Relaxed structures: I4/mcm Ir3Si(101) on R-3c Fe2O3(10-11)

1 cell of Ir3Si(101) on 1 of Fe2O3(10-11), with [010] along [1-210]; the film is strained by +0.5% and −4.5% in the plane and +2.1% along its normal. The learned potential PET-MAD placed the film on the substrate, for up to three pairs of terminations. DFT then relaxed up to 6 Å on each side of the interface, with the rest of the substrate held and the rest of the film rigid, and the same atoms of each slab alone.

The interface (22 Fe, 18 Ir, 33 O and 6 Si atoms), relaxed in r2SCAN+rVV10:
79
Lattice="4.9925 0 0 -2.4963 4.788 0 0 0 50.4" pbc="T T F"
O 1.427 3.452 7.584
Fe -0.068 2.819 8.337
O 3.701 1.431 8.441
Fe 2.179 4.597 8.778
O -0.977 4.341 9.069
O 0.792 2.045 9.889
Fe 2.459 1.177 9.985
O 1.395 4.576 10.543
Fe 0.003 3.211 11.124
O 3.238 2.472 11.314
O 1.717 0.174 11.776
Fe 2.49 4.228 12.137
O 1.017 2.842 12.652
Fe 2.496 1.468 13.014
O 4.225 0.705 13.373
O 3.263 3.248 13.846
Fe 0 2.485 14.205
O 1.534 1.105 14.64
Fe 2.496 4.512 15.076
O 0.767 3.749 15.435
O -0.767 1.504 15.907
Fe 2.496 0.742 16.266
O -1.534 4.149 16.702
Fe 0 2.769 17.137
O 1.729 2.006 17.496
O 0.767 4.549 17.969
Fe 2.496 3.786 18.328
O -0.962 2.406 18.763
Fe 2.496 1.026 19.199
O 0.767 0.263 19.558
O 1.729 2.806 20.03
Fe 0 2.043 20.389
O 3.458 0.663 20.825
Fe 2.496 4.071 21.261
O -0.767 3.308 21.619
O 0.767 1.063 22.092
Fe 2.496 0.3 22.451
O 1.534 3.708 22.886
Fe 0 2.327 23.322
O 3.263 1.564 23.681
O -0.767 4.107 24.153
Fe 2.494 3.359 24.524
O 0.974 1.982 24.949
Fe 2.521 0.596 25.347
O 1.739 4.617 25.745
O 3.284 2.362 26.25
Fe 0.029 1.609 26.585
O 1.547 0.204 26.935
Fe 2.55 3.62 27.487
O 0.786 2.913 27.818
O 4.329 0.605 28.278
Fe 0.088 4.659 28.482
O -1.41 3.397 29.216
O 1.947 1.28 29.442
Fe 0.151 1.841 29.541
Si -1.688 3.461 30.916
Ir 2.382 1.252 31.387
Ir 0.65 3.327 31.616
Ir -0.155 0.666 31.812
Ir -0.746 4.585 33.53
Si 0.793 1.999 33.676
Ir 3.341 1.945 33.864
Ir 1.793 4.15 34.106
Ir -0.077 3.12 35.735
Si 3.348 0.551 35.987
Ir 0.828 0.524 36.06
Ir 2.401 2.725 36.338
Ir -0.74 1.667 37.979
Ir 0.832 3.887 38.239
Si -1.666 3.872 38.266
Ir 1.747 1.307 38.564
Ir 4.877 0.208 40.193
Ir 3.305 2.415 40.436
Si 0.836 2.401 40.595
Ir -0.104 4.614 40.732
Ir 1.785 3.603 42.471
Ir 0.899 0.996 42.655
Si 3.256 0.95 42.778
Ir -0.721 3.071 42.84

The strained slab of I4/mcm Ir3Si(101) alone (18 Ir and 6 Si atoms), relaxed in r2SCAN+rVV10:
24
Lattice="4.9925 0 0 -2.4963 4.788 0 0 0 25.6" pbc="T T F"
Ir 2.459 1.238 7.039
Si -1.537 3.405 7.161
Ir 0.848 3.331 7.34
Ir -0.076 0.788 7.486
Ir -0.711 4.62 9.178
Si 0.836 2.012 9.437
Ir 3.354 2.05 9.426
Ir 1.788 4.242 9.76
Ir -0.064 3.116 11.373
Ir 0.849 0.53 11.693
Si 3.356 0.535 11.696
Ir 2.432 2.727 11.983
Ir -0.709 1.67 13.624
Si -1.636 3.874 13.911
Ir 0.863 3.889 13.884
Ir 1.777 1.31 14.209
Ir -0.086 0.21 15.838
Ir 3.335 2.417 16.081
Si 0.867 2.404 16.24
Ir -0.073 4.616 16.377
Ir 1.815 3.606 18.116
Ir 0.93 0.999 18.3
Si 3.287 0.952 18.423
Ir -0.691 3.073 18.484
